Relaxed structures: Ni3Sn2

In Ni3Sn2, one Sn atom in 12 (6-fold site) was replaced by Al or As. All runs used one cell of 30 atoms, in which the atoms and the lattice relaxed.

Ni3Sn2 (C2/m), relaxed in r2SCAN:
{"group": "C2/m", "cell": {"a": 9.04, "b": 5.219, "c": 7.18, "beta": 114.8}, "sites": [["Ni", "4i", 0.1023, 0.5, 0.3245], ["Ni", "8j", 0.1388, 0.2588, 0.6755], ["Sn", "4i", 0.1171, 0, 0.351], ["Sn", "4i", 0.17, 0.5, 0.0101]]}

Ni3Sn2 (C2/m), relaxed in PBEsol:
{"group": "C2/m", "cell": {"a": 9.012, "b": 5.203, "c": 7.122, "beta": 114.92}, "sites": [["Ni", "4i", 0.1032, 0.5, 0.3267], ["Ni", "8j", 0.1382, 0.2584, 0.6733], ["Sn", "4i", 0.115, 0, 0.3448], ["Sn", "4i", 0.1699, 0.5, 0.0097]]}

Ni3Sn2 (C2/m), relaxed in HSE06:
{"group": "C2/m", "cell": {"a": 9.026, "b": 5.212, "c": 7.161, "beta": 114.72}, "sites": [["Ni", "4i", 0.1024, 0.5, 0.3227], ["Ni", "8j", 0.1397, 0.2573, 0.6774], ["Sn", "4i", 0.1178, 0, 0.3522], ["Sn", "4i", 0.1701, 0.5, 0.0102]]}

Al substituting for Sn (6-fold site) in Ni3Sn2 (C2/m), 1 in 12, relaxed in r2SCAN:
30
Lattice="0 -2.9981 6.4654 0 6.0088 6.4713 -7.8009 -4.5034 -0.003" pbc="T T T"
Ni -6.573 -2.207 2.071
Ni -3.86 -2.226 2.095
Ni -2.6 -0.047 2.097
Sn 0 0.007 2.254
Sn -5.209 -3.003 4.215
Sn -2.591 1.5 4.218
Ni -6.495 -5.255 4.41
Ni -2.593 -2.938 4.362
Ni -6.55 -0.786 4.364
Ni -3.846 -0.773 4.364
Ni -1.306 -0.751 4.412
Ni 0 1.511 4.414
Sn -5.2 0.005 6.4
Al 0 0.003 6.412
Sn -5.268 -5.962 6.525
Sn -2.533 -1.459 6.528
Sn 0 2.93 6.532
Ni -1.228 -0.702 8.539
Ni 0 1.422 8.541
Ni -6.46 -0.719 8.562
Ni -3.941 -0.721 8.563
Ni -5.201 1.458 8.565
Ni -1.341 3.785 8.565
Sn -5.204 -2.997 8.709
Sn -2.596 1.506 8.712
Sn 0 3.012 10.686
Ni -5.208 -1.433 10.831
Ni -3.955 0.732 10.833
Ni -1.251 0.719 10.833
Sn -2.601 1.51 12.869

Al substituting for Sn (6-fold site) in Ni3Sn2 (C2/m), 1 in 12, relaxed in PBEsol:
30
Lattice="0 -2.9897 6.4069 0 5.9907 6.4123 -7.7782 -4.4902 -0.0027" pbc="T T T"
Ni -6.551 -2.203 2.068
Ni -3.851 -2.222 2.09
Ni -2.593 -0.045 2.093
Sn 0 0.007 2.192
Sn -5.193 -2.994 4.218
Sn -2.585 1.496 4.22
Ni -2.586 -2.933 4.309
Ni -6.528 -0.781 4.31
Ni -3.838 -0.771 4.311
Ni -6.477 -5.239 4.352
Ni -1.301 -0.749 4.355
Ni 0 1.506 4.355
Sn -5.185 0.004 6.346
Al 0 0.003 6.357
Sn -5.25 -5.947 6.463
Sn -2.528 -1.456 6.466
Sn 0 2.924 6.469
Ni -6.444 -0.717 8.5
Ni -3.927 -0.721 8.5
Ni -1.227 -0.703 8.477
Ni 0 1.421 8.478
Ni -5.185 1.456 8.503
Ni -1.334 3.773 8.503
Sn -5.189 -2.989 8.589
Sn -2.589 1.501 8.592
Sn 0 3.002 10.63
Ni -5.192 -1.433 10.719
Ni -3.94 0.73 10.721
Ni -1.25 0.72 10.72
Sn -2.593 1.505 12.756

Al substituting for Sn (6-fold site) in Ni3Sn2 (C2/m), 1 in 12, relaxed in HSE06:
30
Lattice="0 -2.989 6.4419 0 6.0085 6.456 -7.7973 -4.4988 -0.0071" pbc="T T T"
Ni -6.563 -2.204 2.047
Ni -3.867 -2.224 2.074
Ni -2.597 -0.037 2.079
Sn 0 0.01 2.251
Sn -5.205 -2.998 4.197
Sn -2.592 1.501 4.204
Ni -6.496 -5.243 4.405
Ni -2.59 -2.939 4.358
Ni -6.539 -0.78 4.36
Ni -3.851 -0.765 4.362
Ni -1.301 -0.744 4.412
Ni 0 1.51 4.411
Sn -5.198 0.011 6.381
Al 0 0.008 6.389
Sn -5.259 -5.954 6.499
Sn -2.538 -1.456 6.506
Sn 0 2.941 6.512
Ni -6.464 -0.716 8.521
Ni -3.93 -0.714 8.523
Ni -1.235 -0.695 8.496
Ni 0 1.436 8.502
Ni -5.2 1.472 8.528
Ni -1.334 3.783 8.528
Sn -5.201 -2.984 8.682
Sn -2.596 1.515 8.689
Sn 0 3.019 10.652
Ni -5.208 -1.429 10.807
Ni -3.946 0.745 10.811
Ni -1.259 0.73 10.809
Sn -2.6 1.52 12.83

As substituting for Sn (6-fold site) in Ni3Sn2 (C2/m), 1 in 12, relaxed in r2SCAN:
30
Lattice="0 -3.0153 6.4586 0 6.0157 6.4516 -7.8192 -4.5155 0.0035" pbc="T T T"
Sn -5.227 -3.005 0.065
Ni -6.585 -2.227 2.055
Ni -3.87 -2.224 2.089
Ni -2.585 -0.053 2.098
Sn 0 -0.004 2.277
Sn -5.215 -3.003 4.192
Sn -2.605 1.512 4.188
Ni -6.563 -0.802 4.349
Ni -2.596 -2.951 4.357
Ni -3.844 -0.77 4.353
Ni -6.525 -5.272 4.461
Ni -1.295 -0.757 4.458
Ni 0 1.494 4.458
Sn -5.212 -0.004 6.381
As 0 -0.008 6.382
Sn -2.592 -1.505 6.521
Sn 0 3.001 6.513
Ni -3.95 -0.724 8.544
Ni -1.234 -0.727 8.51
Ni 0 1.418 8.482
Ni -6.469 -0.736 8.554
Ni -5.234 1.447 8.553
Ni -1.35 3.78 8.551
Sn -5.209 -3.015 8.706
Sn -2.61 1.5 8.702
Sn 0 2.98 10.637
Ni -5.223 -1.451 10.813
Ni -3.975 0.73 10.808
Ni -1.256 0.699 10.804
Sn -2.608 1.496 12.836

As substituting for Sn (6-fold site) in Ni3Sn2 (C2/m), 1 in 12, relaxed in PBEsol:
30
Lattice="0 -3.006 6.3981 0 5.9979 6.3915 -7.7966 -4.502 0.0033" pbc="T T T"
Sn -5.213 -2.996 0.063
Ni -6.565 -2.222 2.051
Ni -3.86 -2.22 2.083
Ni -2.579 -0.05 2.095
Sn 0 -0.005 2.215
Sn -5.198 -2.995 4.195
Sn -2.598 1.507 4.192
Ni -2.589 -2.945 4.304
Ni -6.543 -0.796 4.291
Ni -3.836 -0.768 4.3
Ni -6.505 -5.255 4.405
Ni -1.291 -0.753 4.402
Ni 0 1.492 4.394
Sn -5.198 -0.004 6.325
As 0 -0.007 6.326
Sn 0 2.99 6.448
Sn -2.583 -1.5 6.458
Ni -1.231 -0.726 8.446
Ni 0 1.414 8.414
Ni -6.454 -0.733 8.489
Ni -3.937 -0.724 8.478
Ni -5.218 1.445 8.489
Ni -1.343 3.769 8.486
Sn -5.194 -3.006 8.582
Sn -2.603 1.496 8.578
Sn 0 2.973 10.579
Ni -5.207 -1.449 10.699
Ni -3.961 0.728 10.694
Ni -1.254 0.7 10.685
Sn -2.599 1.492 12.72

As substituting for Sn (6-fold site) in Ni3Sn2 (C2/m), 1 in 12, relaxed in HSE06:
30
Lattice="0 -3.012 6.4535 0 6.0012 6.4428 -7.8064 -4.5066 0.0054" pbc="T T T"
Sn -5.228 -2.995 0.067
Ni -6.571 -2.227 2.041
Ni -3.873 -2.224 2.073
Ni -2.579 -0.046 2.084
Sn 0 -0.006 2.282
Sn -5.208 -2.997 4.177
Sn -2.598 1.509 4.171
Ni -2.595 -2.956 4.368
Ni -6.545 -0.797 4.359
Ni -3.844 -0.765 4.363
Ni -6.522 -5.261 4.473
Ni -1.284 -0.755 4.468
Ni 0 1.48 4.468
Sn -5.202 -0.006 6.376
As 0 -0.011 6.372
Sn -2.578 -1.501 6.515
Sn 0 2.988 6.505
Ni -6.464 -0.742 8.535
Ni -3.934 -0.729 8.521
Ni -1.236 -0.732 8.489
Ni -5.227 1.449 8.532
Ni 0 1.419 8.452
Ni -1.342 3.764 8.53
Sn -5.2 -3.013 8.71
Sn -2.607 1.493 8.705
Sn 0 2.966 10.612
Ni -5.212 -1.461 10.816
Ni -3.963 0.729 10.811
Ni -1.262 0.698 10.807
Sn -2.605 1.488 12.824
